Relaxed crystal structures

WN2 (P6422), relaxed in HSEsol:
{"group": "P6_422", "cell": {"a": 5.774, "c": 6.353}, "sites": [["W", "3c", 0.5, 0, 0], ["N", "6j", 0.2116, 0.4232, 0.5]]}
